Relaxed structures: P6/mmm YSi2(10-11) on Cmce CoGe2(201)

2 cells of YSi2(10-11) on 1 of CoGe2(201), with [11-2-3] along [010]; the film is strained by +2.1% and −1.9% in the plane and +0.0% along its normal. The learned potential PET-MAD placed the film on the substrate, for up to three pairs of terminations. DFT then relaxed up to 6 Å on each side of the interface, with the rest of the substrate held and the rest of the film rigid, and the same atoms of each slab alone.

The interface (12 Co, 24 Ge, 20 Si and 10 Y atoms), relaxed in r2SCAN+rVV10:
66
Lattice="5.5821 0 0 -2.791 7.7501 0 0 0 38.4" pbc="T T F"
Ge 1.524 4.345 7.439
Ge 1.392 0.558 7.708
Ge 4.188 0.599 7.665
Co 0.047 2.552 7.766
Ge -1.104 4.684 7.914
Co 2.773 6.339 7.866
Ge 0.822 6.121 9.23
Ge 4.181 2.551 9.624
Ge 1.428 2.552 9.652
Co 2.778 4.533 9.658
Co 2.792 0.571 9.771
Ge -1.918 6.81 9.977
Ge 4.705 0.32 11.24
Co -0.007 6.546 11.535
Co -0.008 2.58 11.626
Ge -1.409 4.565 11.584
Ge 1.37 4.576 11.59
Ge 1.907 1.076 11.952
Ge 3.669 2.335 13.15
Co -0.006 0.825 13.463
Ge -1.398 6.577 13.508
Ge 1.403 6.556 13.518
Co 2.798 4.568 13.604
Ge 0.877 3.07 13.87
Ge -0.855 4.343 15.107
Ge 4.143 0.834 15.412
Co 2.786 2.835 15.408
Ge 1.337 0.846 15.505
Co -0.03 6.59 15.51
Ge 1.948 5.086 15.851
Ge -1.858 6.394 17.102
Ge 4.238 2.82 17.333
Co 0.063 4.835 17.326
Ge 1.467 2.819 17.468
Co -0.128 0.765 17.582
Ge 0.884 7.034 17.639
Si -0.767 4.638 19.36
Si 0.832 0.87 19.525
Y 2.131 5.806 19.977
Y 3.569 1.904 20.067
Si -0.631 6.904 20.447
Si 0.757 3.071 20.516
Si 2.161 3.642 22.213
Si 0.797 7.527 22.155
Y 0.783 0.89 22.662
Y -0.648 4.794 22.675
Si 3.555 1.986 23.036
Si 2.149 5.858 23.012
Si -0.689 2.687 24.793
Si -2.085 6.562 24.793
Y 2.107 3.788 25.227
Y 0.712 7.663 25.227
Si 0.716 1.014 25.665
Si -0.679 4.889 25.665
Si 2.161 1.65 27.405
Si 0.766 5.525 27.405
Y -0.633 2.733 27.831
Y -2.028 6.608 27.831
Si 2.193 3.868 28.247
Si 0.798 7.743 28.247
Si 4.878 0.528 30.171
Si 3.483 4.403 30.171
Y 2.099 1.647 30.317
Y 0.704 5.522 30.317
Si -0.614 2.764 31.031
Si -2.009 6.639 31.031

The strained slab of P6/mmm YSi2(10-11) alone (20 Si and 10 Y atoms), relaxed in r2SCAN+rVV10:
30
Lattice="5.5821 0 0 -2.791 7.7501 0 0 0 25.6" pbc="T T F"
Si 0.773 0.724 7.018
Si -0.623 4.599 7.018
Y 3.656 1.858 7.743
Y 2.261 5.732 7.743
Si 0.953 3.011 7.83
Si -0.442 6.887 7.831
Si 2.18 3.541 9.775
Si 0.784 7.416 9.775
Y 0.821 0.83 10.213
Y -0.575 4.705 10.213
Si 3.62 1.906 10.602
Si 2.225 5.781 10.602
Si -0.588 2.602 12.363
Si -1.983 6.477 12.363
Y 2.209 3.703 12.797
Y 0.813 7.578 12.797
Si 0.818 0.929 13.235
Si -0.578 4.804 13.235
Si 2.263 1.565 14.975
Si 0.867 5.44 14.975
Y -0.531 2.648 15.401
Y -1.927 6.523 15.401
Si 2.295 3.783 15.817
Si 0.899 7.658 15.817
Si 4.98 0.444 17.741
Si 3.584 4.319 17.741
Y 2.201 1.562 17.887
Y 0.805 5.437 17.887
Si -0.512 2.679 18.601
Si -1.908 6.554 18.601
